Relaxed point defects in Sr2Bi2Se5 (P-3m1)

Each is one defect in a periodic cell, named by the atoms that it adds and removes. Nearby atoms may have rearranged, and its site needn't be the most stable one. Unless it was free, the lattice is the bulk crystal's, which may come from another functional.

One interstitial As atom (AsBi14Se35Sr14, charge -3), loosely relaxed in r2SCAN+rVV10:
64
Lattice="8.5392 7.3952 0 -2.1348 11.0927 0 0 0 16.909" pbc="T T T"
Sr -0.055 2.384 1.806
Sr 0.112 9.876 1.807
Sr 2.09 13.639 1.793
Sr 6.422 13.566 1.802
Sr 2.101 6.112 1.875
Sr 6.463 6.151 1.865
Sr 4.247 9.911 1.871
Se 4.19 12.489 3.446
Se -0.08 4.762 3.484
Se 0.001 12.35 3.467
Se 6.603 16.05 3.471
Se 4.305 4.994 3.598
Se 2.181 8.565 3.605
Se 6.324 8.603 3.593
Bi 0.077 7.124 5.448
Bi 4.479 15.004 5.405
Bi 6.091 11.143 5.458
Bi 4.267 7.398 5.566
Bi 2.19 3.47 5.772
Bi -1.928 11.248 5.762
Bi 1.912 11.215 5.827
Se 6.408 13.539 6.944
Se -0.524 2.721 6.962
Se 6.473 6.23 7.046
Se -0.053 9.283 6.978
Se 2.657 13.86 6.955
Se 2.193 6.079 7.087
Se 4.16 9.852 7.134
As -0.001 12.355 7.348
Se 0.009 4.915 9.836
Se 6.414 8.598 9.847
Se 2.13 8.655 9.848
Se 4.236 12.313 9.85
Se 6.383 16.038 9.844
Se 4.233 4.92 9.852
Se -0.016 12.307 10.199
Bi -0.002 7.397 11.283
Bi 4.27 7.387 11.301
Bi 6.409 11.081 11.286
Bi 4.261 14.783 11.299
Bi 2.132 3.758 11.436
Bi 8.477 7.351 11.441
Bi 2.194 11.046 11.442
Se 6.411 13.557 13.197
Se -0.049 2.476 13.27
Se 6.353 6.128 13.272
Se 2.135 6.208 13.26
Se 0.023 9.796 13.276
Se 4.326 9.835 13.26
Se 2.167 13.587 13.27
Sr -0.001 12.318 15.041
Sr -0.019 4.941 15.066
Sr 4.244 4.942 15.111
Sr 2.171 8.63 15.106
Sr 6.399 8.594 15.113
Sr 4.296 12.337 15.061
Sr 6.41 15.998 15.066
Se 2.089 3.689 16.821
Se 0.029 7.394 16.838
Se -2.106 11.056 16.827
Se 2.161 11.132 16.816
Se 6.393 11.081 16.834
Se 4.273 14.811 16.83
Se 4.271 7.39 16.907

One interstitial As atom (AsBi14Se35Sr14, charge -1), loosely relaxed in r2SCAN+rVV10:
64
Lattice="8.5392 7.3952 0 -2.1348 11.0927 0 0 0 16.909" pbc="T T T"
Sr 0.007 2.454 1.806
Sr 2.161 6.153 1.817
Sr 6.512 6.192 1.807
Sr 0.047 9.846 1.792
Sr 4.289 9.854 1.815
Sr 6.418 13.524 1.809
Sr 2.12 13.61 1.781
Se 4.388 5.047 3.524
Se 4.167 12.38 3.529
Se 0.011 4.892 3.621
Se 2.159 8.625 3.612
Se 6.431 8.667 3.636
Se -0.004 12.327 3.555
Se 6.493 15.972 3.574
Bi 6.236 11.218 5.435
Bi 2.276 3.75 5.549
Bi 0.023 7.37 5.503
Bi 4.33 7.411 5.52
Bi 2.116 11.137 5.476
Bi 4.351 14.936 5.492
Bi -1.935 11.18 5.642
Se 4.131 9.922 6.933
Se 2.197 6.176 7.025
Se 6.455 6.199 7.039
Se 0.086 9.773 7.006
Se 2.275 13.598 6.972
Se 6.382 13.667 6.974
As 1.006 2.112 7.369
Se 7.296 10.172 7.621
Se 4.286 4.875 9.836
Se 4.29 12.252 9.826
Se 6.454 15.97 9.839
Se 0.076 4.929 9.875
Se 2.194 8.571 9.858
Se 6.377 8.421 9.999
Se 0.095 12.198 9.983
Bi 0.076 7.34 11.324
Bi 6.443 11.014 11.303
Bi 4.311 14.709 11.286
Bi 2.19 3.655 11.351
Bi 4.282 7.273 11.403
Bi -2.084 10.956 11.409
Bi 2.214 10.996 11.388
Se 0.034 2.421 13.224
Se 2.205 13.536 13.24
Se 6.431 13.491 13.197
Se 2.127 6.084 13.283
Se 6.448 6.068 13.262
Se 0.069 9.802 13.283
Se 4.374 9.798 13.264
Sr 0.048 12.307 15.036
Sr -0.003 4.88 15.057
Sr 4.301 4.899 15.081
Sr 2.196 8.585 15.079
Sr 6.463 8.571 15.062
Sr 4.309 12.291 15.06
Sr 6.455 15.961 15.06
Se -2.066 11.073 16.849
Se 2.135 3.688 16.86
Se 0.035 7.354 16.875
Se 4.321 7.373 16.886
Se 2.166 11.087 16.865
Se 6.421 11.055 16.872
Se 4.31 14.776 16.87

One interstitial As atom (AsBi14Se35Sr14, charge +1), relaxed in r2SCAN+rVV10:
64
Lattice="8.5392 7.3952 0 -2.1348 11.0927 0 0 0 16.909" pbc="T T T"
Sr 6.42 13.525 1.749
Sr 0.007 2.458 1.772
Sr 2.136 6.164 1.794
Sr 6.413 6.168 1.776
Sr -0.013 9.86 1.779
Sr 4.243 9.871 1.769
Sr 2.165 13.587 1.76
Se 0.001 4.902 3.622
Se 4.292 4.952 3.638
Se 2.107 8.633 3.626
Se 4.281 12.342 3.616
Se 6.328 8.683 3.737
Se 0.1 12.382 3.707
Se 6.374 15.883 3.73
As -2.13 11.081 4.153
Bi 2.181 3.749 5.566
Bi 0.024 7.328 5.582
Bi 4.19 7.391 5.591
Bi 2.241 11.06 5.581
Bi 6.395 11.2 5.584
Bi 4.192 14.725 5.595
Se 0.023 2.837 7.106
Se 6.066 5.975 7.135
Se 2.127 6.141 7.082
Bi 8.532 7.396 7.086
Se 0.321 9.677 7.108
Se 4.332 9.863 7.071
Se 2.109 13.5 7.078
Se 6.394 13.605 7.089
Se 4.198 4.897 9.791
Se -0.019 4.995 9.794
Se 2.168 8.604 9.783
Se 6.434 8.614 9.754
Se -0.043 12.31 9.769
Se 4.256 12.329 9.755
Se 6.388 16.071 9.767
Bi 4.272 7.369 11.241
Bi 2.148 11.071 11.236
Bi 6.405 11.122 11.235
Bi 4.231 14.783 11.238
Bi 2.092 3.702 11.263
Bi 0.009 7.423 11.255
Bi 8.534 7.398 11.31
Se 2.141 6.169 13.141
Se 4.267 9.861 13.134
Se 2.14 13.566 13.137
Se 6.406 13.555 13.136
Se -0.023 2.475 13.171
Se 6.406 6.144 13.163
Se 0.019 9.885 13.166
Sr -0.001 4.935 14.995
Sr 4.27 4.93 14.998
Sr 2.141 8.633 14.997
Sr 6.395 8.617 14.988
Sr -0.001 12.339 14.993
Sr 4.27 12.323 14.984
Sr 6.417 16.021 14.984
Se 0.007 7.403 16.849
Se -2.135 11.091 16.848
Se 6.404 11.074 16.842
Se 4.286 14.799 16.841
Se 2.133 3.7 16.854
Se 4.274 7.395 16.859
Se 2.125 11.102 16.853

One interstitial As atom (AsBi14Se35Sr14, charge +3), relaxed in r2SCAN+rVV10:
64
Lattice="8.5392 7.3952 0 -2.1348 11.0927 0 0 0 16.909" pbc="T T T"
Se 2.127 3.715 0.014
Se 0.015 7.393 0.013
Se 4.256 7.384 0.016
Sr -0.01 2.487 1.821
Sr 6.392 6.143 1.816
Sr 0.022 9.861 1.818
Sr 4.24 9.873 1.817
Sr 6.407 13.528 1.814
Sr 2.158 13.574 1.812
Sr 2.132 6.167 1.883
Se 6.341 8.652 3.642
Se 0.057 12.366 3.638
Se 6.408 15.95 3.64
Se -0.016 4.941 3.761
Se 4.266 4.91 3.757
Se 2.139 8.639 3.758
Se 4.267 12.326 3.781
Bi 0.001 0.004 5.181
Bi 2.271 3.737 5.59
Bi -0.037 7.264 5.594
Bi 4.176 7.492 5.582
Bi 6.336 11.055 5.63
Bi 2.152 11.18 5.629
Bi 4.343 14.746 5.621
Se 0.026 2.298 6.976
Se 6.542 6.251 6.97
Se -0.138 9.934 6.99
Se 2.148 6.162 7.091
Se 4.232 9.881 7.127
Se 6.416 13.502 7.129
Se 2.19 13.587 7.128
As -2.12 11.081 8.457
Se 4.212 4.901 9.779
Se -0.015 4.988 9.775
Se 2.175 8.607 9.778
Se 4.254 12.325 9.815
Se 6.542 8.553 9.915
Se -0.142 12.231 9.938
Se 6.38 16.198 9.932
Bi 2.055 3.748 11.282
Bi 4.26 7.312 11.275
Bi 0.073 7.434 11.279
Bi 2.229 10.99 11.324
Bi 6.44 11.221 11.311
Bi 4.124 14.745 11.317
Bi 8.529 7.397 11.73
Se 2.133 6.16 13.123
Se 4.263 9.85 13.148
Se 6.419 13.549 13.143
Se 2.139 13.58 13.146
Se -0.005 2.541 13.267
Se 6.344 6.121 13.269
Se 0.062 9.836 13.264
Sr 4.272 12.322 15.024
Sr 4.244 4.915 15.095
Sr -0.007 4.962 15.093
Sr 2.162 8.615 15.09
Sr 6.381 8.628 15.09
Sr 0.012 12.346 15.09
Sr 6.413 16.001 15.086
Se 0 0.001 16.906
Se 2.147 11.105 16.888
Se 6.387 11.096 16.894
Se 4.274 14.773 16.89

One interstitial As atom (AsBi14Se35Sr14, charge -2, atomic moments summing to 0.6 μB), relaxed in r2SCAN+rVV10:
64
Lattice="8.5392 7.3952 0 -2.1348 11.0927 0 0 0 16.909" pbc="T T T"
Se 8.538 7.395 -0.002
Se 2.12 11.091 0.02
Se 6.412 11.087 0.017
Se 4.27 14.809 0.016
Sr 0.006 2.448 1.848
Sr 2.139 6.157 1.783
Sr 6.423 6.188 1.849
Sr 4.276 9.84 1.835
Sr 2.115 13.563 1.847
Sr 6.419 13.582 1.84
Sr -0.019 9.859 1.85
Se 0.028 4.92 3.589
Se 4.282 4.976 3.582
Se 2.114 8.599 3.586
Se 4.276 12.323 3.564
Se 6.41 8.646 3.675
Se -0.015 12.305 3.675
Se 6.393 16.042 3.68
Bi 2.161 3.75 5.511
Bi 0.043 7.37 5.539
Bi 4.221 7.398 5.537
Bi 2.21 11.059 5.53
Bi 6.404 11.179 5.524
Bi 4.214 14.754 5.528
Bi -0.006 0.027 5.664
Se 0.034 2.685 6.959
Se 6.248 6.068 6.979
Se 2.145 6.156 7.042
Se 0.161 9.782 6.983
Se 4.331 9.872 7.025
Se 2.129 13.508 7.012
Se 6.394 13.605 7.021
As -2.129 11.081 8.454
Se 0.01 4.884 9.884
Se 4.274 4.98 9.894
Se 2.071 8.616 9.881
Se 6.244 8.706 9.922
Se 4.257 12.333 9.864
Se 0.154 12.421 9.927
Se 6.368 15.802 9.95
Bi 6.407 18.464 11.243
Bi 2.189 3.735 11.378
Bi 0 7.309 11.384
Bi 4.194 7.43 11.375
Bi 2.18 11.09 11.368
Bi 6.361 11.118 11.366
Bi 4.241 14.736 11.396
Se 0.01 2.447 13.226
Se 6.417 6.184 13.231
Se -0.006 9.842 13.232
Se 2.127 6.166 13.342
Se 4.289 9.89 13.319
Se 2.12 13.512 13.325
Se 6.374 13.568 13.317
Sr -0.017 4.907 15.066
Sr 4.287 4.926 15.06
Sr 2.128 8.648 15.071
Sr 6.421 8.63 15.055
Sr -0.021 12.3 15.058
Sr 4.264 12.331 15.124
Sr 6.397 16.04 15.058
Se 2.132 3.679 16.89
Se -0.009 7.401 16.89
Se 4.283 7.398 16.886

One interstitial As atom (AsBi14Se35Sr14, atomic moments summing to 0.7 μB), relaxed in r2SCAN+rVV10:
64
Lattice="8.5392 7.3952 0 -2.1348 11.0927 0 0 0 16.909" pbc="T T T"
Sr 0.023 2.439 1.818
Sr 2.159 6.155 1.817
Sr 6.489 6.179 1.803
Sr 4.3 9.847 1.812
Sr 0.054 9.864 1.793
Sr 6.436 13.524 1.807
Sr 2.134 13.586 1.789
Se 0.037 4.872 3.649
Se 4.359 5.014 3.581
Se 2.178 8.63 3.645
Se 0.018 12.326 3.602
Se 4.208 12.362 3.575
Se 6.505 15.98 3.592
Se 6.445 8.639 3.667
Bi 6.287 11.225 5.442
Bi 0.064 7.334 5.522
Bi 4.357 7.454 5.543
Bi 2.122 11.117 5.496
Bi 4.37 14.891 5.517
Bi 2.376 3.795 5.595
Bi -1.982 11.007 5.611
Se 0.095 9.726 7.024
Se 4.189 9.933 6.967
Se 2.322 13.605 7.011
Se 6.411 13.635 6.997
Se 2.225 6.183 7.07
Se 6.475 6.168 7.064
As 1.048 1.987 7.291
Se 7.392 10.066 7.629
Se 4.273 4.894 9.826
Se 2.181 8.582 9.834
Se 4.301 12.263 9.808
Se 6.429 15.981 9.823
Se 0.046 4.955 9.853
Se -0.004 12.291 9.863
Se 6.322 8.448 9.993
Bi 2.16 3.7 11.335
Bi 0.049 7.365 11.317
Bi 2.206 11.019 11.314
Bi 6.447 11.038 11.316
Bi 4.293 14.715 11.28
Bi 4.246 7.281 11.392
Bi 6.398 18.366 11.378
Se 0.018 2.432 13.214
Se 6.444 6.092 13.24
Se 0.052 9.844 13.238
Se 4.301 9.847 13.22
Se 2.18 13.538 13.205
Se 6.424 13.506 13.194
Se 2.108 6.094 13.276
Sr 6.436 8.592 15.048
Sr 0.037 12.317 15.037
Sr -0.005 4.886 15.067
Sr 4.296 4.897 15.07
Sr 2.168 8.599 15.066
Sr 4.296 12.312 15.058
Sr 6.453 15.981 15.055
Se 2.143 3.689 16.877
Se 0.032 7.369 16.885
Se 4.307 7.376 16.881
Se -2.085 11.08 16.855
Se 2.169 11.087 16.868
Se 6.421 11.057 16.883
Se 4.311 14.781 16.882

One interstitial As atom (AsBi14Se35Sr14, charge +2, atomic moments summing to 0.6 μB), relaxed in r2SCAN+rVV10:
64
Lattice="8.5392 7.3952 0 -2.1348 11.0927 0 0 0 16.909" pbc="T T T"
Se -0.001 0.001 -0.002
Se 2.132 3.711 0.005
Se 0.008 7.393 0.003
Se 4.26 7.388 0.005
Sr -0.005 2.481 1.827
Sr 6.396 6.153 1.823
Sr 0.014 9.858 1.824
Sr 4.252 9.864 1.827
Sr 6.405 13.546 1.823
Sr 2.14 13.572 1.826
Sr 2.132 6.169 1.862
Se -0.015 4.945 3.723
Se 4.267 4.934 3.723
Se 2.134 8.631 3.73
Se 6.372 8.642 3.662
Se 0.024 12.341 3.657
Se 4.259 12.329 3.74
Se 6.406 15.99 3.661
Bi 0.002 0.009 5.315
Bi 2.229 3.736 5.589
Bi -0.018 7.291 5.598
Bi 4.195 7.463 5.583
Bi 6.363 11.089 5.619
Bi 2.175 11.151 5.621
Bi 4.308 14.757 5.611
Se 0.029 2.424 6.996
Se 6.454 6.195 7.005
Se -0.062 9.889 7.018
Se 2.146 6.155 7.09
Se 4.261 9.879 7.117
Se 6.407 13.532 7.116
Se 2.169 13.571 7.112
As -2.116 11.079 8.456
Se 4.233 4.919 9.793
Se -0.006 4.956 9.79
Se 2.144 8.609 9.788
Se 4.255 12.331 9.816
Se 6.464 8.599 9.888
Se -0.051 12.291 9.901
Se 6.376 16.067 9.91
Bi 2.093 3.74 11.293
Bi 4.237 7.343 11.283
Bi 0.043 7.399 11.289
Bi 2.207 11.021 11.323
Bi 6.419 11.191 11.307
Bi 4.169 14.748 11.318
Bi 8.53 7.391 11.594
Se -0.004 2.499 13.245
Se 6.378 6.147 13.25
Se 2.141 6.157 13.164
Se 0.031 9.847 13.244
Se 4.268 9.857 13.177
Se 6.417 13.545 13.182
Se 2.138 13.555 13.182
Sr 4.272 12.32 15.045
Sr -0.004 4.943 15.083
Sr 4.261 4.917 15.08
Sr 2.15 8.624 15.079
Sr 6.388 8.63 15.083
Sr 0.008 12.336 15.083
Sr 6.408 16.007 15.08
Se 2.143 11.1 16.901
Se 6.394 11.096 16.904
Se 4.269 14.778 16.9
